Relaxed structures: Fm-3m Rh(100) on Pnma CaZrO3(010)

9 cells of Rh(100) on 2 of CaZrO3(010), with [01-1] along [101]; the film is strained by +1.3% and −2.1% in the plane and +0.5% along its normal. The learned potential PET-MAD placed the film on the substrate, for up to three pairs of terminations. DFT then relaxed up to 6 Å on each side of the interface, with the rest of the substrate held and the rest of the film rigid, and the same atoms of each slab alone.

The interface (Ca20O60Rh63Zr20), relaxed in r2SCAN+rVV10:
163
Lattice="5.572 5.7655 0 -5.572 5.7655 0 0 0 44.8" pbc="T T F"
O -2.251 2.58 6.589
O -0.535 5.459 6.59
O 5.037 5.459 6.59
O -2.251 8.345 6.589
Ca -0.14 3.229 6.769
Ca -2.643 6.112 6.768
Ca 2.929 6.112 6.768
Ca -0.14 8.995 6.769
O 1.045 1.763 8.109
O -3.831 4.645 8.107
O 1.741 4.645 8.107
O 1.045 7.529 8.109
Zr 2.767 2.892 8.525
Zr -5.551 5.776 8.525
Zr 0.021 5.776 8.525
Zr 2.767 8.657 8.525
O -1.034 3.946 8.945
O -1.749 6.83 8.948
O 3.823 6.83 8.948
O -1.034 9.712 8.945
Ca -0.058 2.579 10.573
O 2.19 3.131 10.567
Ca -2.729 5.461 10.573
Ca 2.843 5.461 10.573
O -4.976 6.013 10.567
O 0.596 6.013 10.567
Ca -0.058 8.345 10.573
O 2.19 8.896 10.567
O -1.096 4.034 12.097
O -1.69 6.916 12.097
O 3.882 6.916 12.097
O -1.096 9.799 12.097
Zr 0 0 12.551
Zr -2.786 2.883 12.551
Zr 2.786 2.883 12.551
Zr 0 5.766 12.551
O 1.096 1.732 13.005
O -3.882 4.615 13.005
O 1.69 4.615 13.005
O 1.096 7.497 13.005
O -2.189 2.644 14.551
Ca 0.075 3.185 14.551
O -0.597 5.527 14.551
O 4.975 5.527 14.551
Ca -2.861 6.067 14.551
Ca 2.711 6.067 14.551
O -2.189 8.409 14.551
Ca 0.075 8.95 14.551
O 1.096 1.732 16.096
O -3.882 4.615 16.096
O 1.69 4.615 16.096
O 1.096 7.497 16.096
Zr 0 0 16.55
Zr -2.786 2.883 16.55
Zr 2.786 2.883 16.55
Zr 0 5.766 16.55
O -1.096 4.034 17.005
O -1.69 6.916 17.005
O 3.882 6.916 17.005
O -1.096 9.799 17.005
Ca -0.075 2.581 18.55
O 2.189 3.122 18.55
Ca -2.711 5.464 18.55
Ca 2.861 5.464 18.55
O -4.975 6.004 18.55
O 0.597 6.004 18.55
Ca -0.075 8.346 18.55
O 2.189 8.887 18.55
O -1.096 4.038 20.089
O -1.685 6.924 20.086
O 3.886 6.915 20.082
O -1.107 9.8 20.074
Zr 2.778 2.879 20.538
Zr 0.005 5.765 20.531
Zr 2.788 8.642 20.547
Zr -0.001 11.52 20.54
O 1.085 1.733 20.973
O -3.876 4.617 20.971
O 1.684 4.616 20.993
O 1.101 7.5 20.986
Ca 0.095 3.186 22.549
O 4.938 5.462 22.549
O -0.619 5.563 22.54
Ca -2.87 6.062 22.55
O -2.132 2.621 22.553
Ca 2.704 6.038 22.571
O -2.207 8.422 22.552
Ca 0.066 8.91 22.56
O 1.142 1.603 23.912
O -3.95 4.462 23.906
O 1.577 4.516 23.992
O 1.207 7.382 23.959
Zr -2.779 2.904 24.501
Zr 2.736 2.894 24.507
Zr -5.512 5.748 24.469
Zr -0.026 5.835 24.481
O -1.904 6.768 24.842
O -1.059 4.037 24.918
O 3.933 6.846 24.905
O -1.022 9.588 24.899
Rh -2.749 6.717 26.8
Rh -0.973 4.71 26.913
Rh 4.538 6.78 26.914
Rh -0.891 8.759 26.854
Rh 0.919 2.86 26.97
Rh 2.696 4.818 26.974
Rh -4.652 4.854 27.03
Rh 0.892 6.739 27.029
Rh 2.696 8.653 27.161
Rh 0.914 0.981 28.784
Rh 2.768 2.889 28.792
Rh 0.875 4.804 28.817
Rh 4.599 4.844 28.815
Rh -0.976 6.748 28.778
Rh -0.955 2.865 28.874
Rh -2.795 4.848 28.856
Rh 2.746 6.724 28.891
Rh 0.848 8.676 28.89
Rh 0.91 2.885 30.727
Rh -0.961 4.816 30.741
Rh 2.739 4.803 30.736
Rh -2.812 6.749 30.722
Rh 0.866 6.735 30.736
Rh 4.614 6.729 30.749
Rh -0.984 8.669 30.735
Rh 0.894 10.598 30.73
Rh 2.743 8.665 30.754
Rh 0.89 0.973 32.661
Rh -0.967 2.895 32.661
Rh 2.747 2.895 32.661
Rh -2.825 4.817 32.661
Rh 0.89 4.817 32.661
Rh 4.605 4.817 32.661
Rh -0.967 6.738 32.661
Rh 2.747 6.738 32.661
Rh 0.89 8.66 32.661
Rh 0.889 2.895 34.563
Rh -0.969 4.817 34.563
Rh 2.746 4.817 34.563
Rh -2.826 6.739 34.563
Rh 0.889 6.739 34.563
Rh 4.604 6.739 34.563
Rh -0.969 8.661 34.563
Rh 2.746 8.661 34.563
Rh 0.889 10.583 34.563
Rh 0.889 0.971 36.464
Rh -0.969 2.893 36.464
Rh 2.746 2.893 36.464
Rh -2.826 4.815 36.464
Rh 0.889 4.815 36.464
Rh 4.603 4.815 36.464
Rh -0.969 6.737 36.464
Rh 2.746 6.737 36.464
Rh 0.889 8.659 36.464
Rh 0.891 2.894 38.284
Rh -0.967 4.816 38.284
Rh 2.748 4.816 38.284
Rh -2.824 6.738 38.284
Rh 0.891 6.738 38.284
Rh 4.605 6.738 38.284
Rh -0.967 8.66 38.284
Rh 2.748 8.66 38.284
Rh 0.891 10.582 38.284

The strained slab of Fm-3m Rh(100) alone (Rh63), relaxed in r2SCAN+rVV10:
63
Lattice="5.572 5.7655 0 -5.572 5.7655 0 0 0 25.6" pbc="T T F"
Rh 0.885 2.87 7.124
Rh -0.972 4.792 7.124
Rh 2.743 4.792 7.124
Rh -2.829 6.714 7.124
Rh 0.885 6.714 7.124
Rh 4.6 6.714 7.124
Rh -0.972 8.636 7.124
Rh 2.743 8.636 7.124
Rh 0.885 10.557 7.124
Rh 0.885 0.948 8.971
Rh -0.972 2.87 8.971
Rh 2.743 2.87 8.971
Rh -2.829 4.792 8.971
Rh 0.885 4.792 8.971
Rh 4.6 4.792 8.971
Rh -0.972 6.714 8.971
Rh 2.743 6.714 8.971
Rh 0.885 8.636 8.971
Rh 0.885 2.87 10.876
Rh -0.972 4.792 10.876
Rh 2.743 4.792 10.876
Rh -2.829 6.714 10.876
Rh 0.885 6.714 10.876
Rh 4.6 6.714 10.876
Rh -0.972 8.636 10.876
Rh 2.743 8.636 10.876
Rh 0.885 10.557 10.876
Rh 0.885 0.948 12.8
Rh -0.972 2.87 12.8
Rh 2.743 2.87 12.8
Rh -2.829 4.792 12.8
Rh 0.885 4.792 12.8
Rh 4.6 4.792 12.8
Rh -0.972 6.714 12.8
Rh 2.743 6.714 12.8
Rh 0.885 8.636 12.8
Rh 0.884 2.871 14.702
Rh -0.973 4.793 14.702
Rh 2.742 4.793 14.702
Rh -2.83 6.714 14.702
Rh 0.884 6.714 14.702
Rh 4.599 6.714 14.702
Rh -0.973 8.636 14.702
Rh 2.742 8.636 14.702
Rh 0.884 10.558 14.702
Rh 0.884 0.947 16.603
Rh -0.973 2.868 16.603
Rh 2.741 2.868 16.603
Rh -2.831 4.79 16.603
Rh 0.884 4.79 16.603
Rh 4.599 4.79 16.603
Rh -0.973 6.712 16.603
Rh 2.741 6.712 16.603
Rh 0.884 8.634 16.603
Rh 0.886 2.87 18.423
Rh -0.971 4.792 18.423
Rh 2.743 4.792 18.423
Rh -2.829 6.713 18.423
Rh 0.886 6.713 18.423
Rh 4.601 6.713 18.423
Rh -0.971 8.635 18.423
Rh 2.743 8.635 18.423
Rh 0.886 10.557 18.423

The interface (Ca20O60Rh63Zr20), relaxed in r2SCAN+rVV10:
163
Lattice="5.572 5.7655 0 -5.572 5.7655 0 0 0 46.08" pbc="T T F"
O -1.06 3.982 7.119
O -1.725 6.866 7.121
O 3.847 6.866 7.121
O -1.06 9.748 7.119
Zr -2.662 2.891 7.544
Zr -0.125 5.772 7.544
Zr 5.446 5.772 7.544
Zr -2.662 8.656 7.544
O 1.19 1.575 7.9
O -3.976 4.459 7.9
O 1.596 4.459 7.9
O 1.19 7.341 7.9
Ca 0.138 3.135 9.34
Ca -2.925 6.018 9.339
Ca 2.647 6.018 9.339
Ca 0.138 8.901 9.34
O -2.163 2.646 9.456
O -0.623 5.529 9.456
O 4.949 5.529 9.456
O -2.163 8.411 9.456
O 1.104 1.714 10.979
O -3.89 4.597 10.979
O 1.682 4.597 10.979
O 1.104 7.48 10.979
Zr 0.004 5.747 11.464
Zr -2.79 8.63 11.463
Zr 2.782 8.63 11.463
Zr 0.004 11.513 11.464
O -1.096 4.034 11.908
O -1.69 6.916 11.908
O 3.882 6.916 11.908
O -1.096 9.799 11.908
Ca -0.075 2.581 13.453
O 2.189 3.122 13.453
Ca -2.711 5.464 13.453
Ca 2.861 5.464 13.453
O -4.975 6.004 13.453
O 0.597 6.004 13.453
Ca -0.075 8.346 13.453
O 2.189 8.887 13.453
O -1.096 4.034 14.998
O -1.69 6.916 14.998
O 3.882 6.916 14.998
O -1.096 9.799 14.998
Zr 0 0 15.453
Zr -2.786 2.883 15.453
Zr 2.786 2.883 15.453
Zr 0 5.766 15.453
O 1.096 1.732 15.907
O -3.882 4.615 15.907
O 1.69 4.615 15.907
O 1.096 7.497 15.907
O -2.189 2.644 17.452
Ca 0.075 3.185 17.452
O -0.597 5.527 17.452
O 4.975 5.527 17.452
Ca -2.861 6.067 17.452
Ca 2.711 6.067 17.452
O -2.189 8.409 17.452
Ca 0.075 8.95 17.452
O 1.096 1.732 18.998
O -3.882 4.615 18.998
O 1.69 4.615 18.998
O 1.096 7.497 18.998
Zr 0 0 19.452
Zr -2.786 2.883 19.452
Zr 2.786 2.883 19.452
Zr 0 5.766 19.452
O -1.096 4.034 19.906
O -1.69 6.916 19.906
O 3.882 6.916 19.906
O -1.096 9.799 19.906
Ca -0.014 2.603 21.435
Ca -2.74 5.473 21.441
Ca 2.851 5.474 21.448
O -5 6.029 21.433
O 2.176 8.857 21.427
O 2.232 3.147 21.463
O 0.602 6.004 21.454
Ca -0.101 8.342 21.457
O -1.04 3.993 23.015
O -1.699 6.904 23.002
O 3.837 6.872 23.12
O -1.062 9.766 23.133
Zr -2.796 2.919 23.414
Zr -5.543 5.785 23.449
Zr 2.76 2.886 23.513
Zr 0.011 5.786 23.467
O -3.802 4.688 23.631
O 1.024 1.81 23.776
O 1.722 4.651 23.93
O 1.096 7.516 23.871
Ca -0.075 3.244 25.24
Ca -2.811 5.956 25.209
Ca 2.873 6.188 25.256
Ca -0.053 8.919 25.264
O -0.597 5.54 25.422
O -2.373 2.899 25.456
O -2.321 8.238 25.478
O -0.175 11.316 25.487
Rh -2.833 3.654 27.463
Rh -4.792 5.65 27.478
Rh -0.838 5.641 27.512
Rh -2.807 7.676 27.529
Rh -0.968 1.793 27.776
Rh 0.944 3.744 27.818
Rh 0.919 7.558 27.776
Rh -0.994 9.52 27.832
Rh 2.74 5.642 27.886
Rh -2.824 5.641 29.351
Rh 0.937 1.782 29.507
Rh -0.99 3.744 29.512
Rh -0.987 7.547 29.519
Rh 0.94 9.512 29.502
Rh 0.856 5.653 29.613
Rh 4.639 5.66 29.608
Rh 2.755 7.59 29.603
Rh 2.754 3.717 29.651
Rh -2.816 3.752 31.439
Rh -4.634 5.651 31.433
Rh -0.996 5.651 31.436
Rh -2.817 7.547 31.444
Rh -0.943 1.82 31.458
Rh 0.872 3.716 31.459
Rh 2.756 5.658 31.488
Rh 0.878 7.591 31.453
Rh -0.937 9.488 31.462
Rh 0.897 1.811 33.377
Rh -0.96 3.732 33.377
Rh 2.755 3.732 33.377
Rh -2.818 5.654 33.377
Rh 0.897 5.654 33.377
Rh 4.612 5.654 33.377
Rh -0.96 7.576 33.377
Rh 2.754 7.576 33.377
Rh 0.897 9.498 33.377
Rh -0.962 1.811 35.279
Rh -2.819 3.733 35.279
Rh 0.896 3.733 35.279
Rh -4.676 5.655 35.279
Rh -0.962 5.655 35.279
Rh 2.753 5.655 35.279
Rh -2.819 7.577 35.279
Rh 0.896 7.577 35.279
Rh -0.962 9.498 35.279
Rh 0.896 1.809 37.179
Rh -0.962 3.731 37.179
Rh 2.753 3.731 37.179
Rh -2.819 5.652 37.179
Rh 0.896 5.652 37.179
Rh 4.61 5.652 37.179
Rh -0.962 7.574 37.179
Rh 2.753 7.574 37.179
Rh 0.896 9.496 37.179
Rh -0.96 1.81 38.999
Rh -2.817 3.732 38.999
Rh 0.898 3.732 38.999
Rh -4.674 5.654 38.999
Rh -0.96 5.654 38.999
Rh 2.755 5.654 38.999
Rh -2.817 7.576 38.999
Rh 0.898 7.576 38.999
Rh -0.96 9.497 38.999
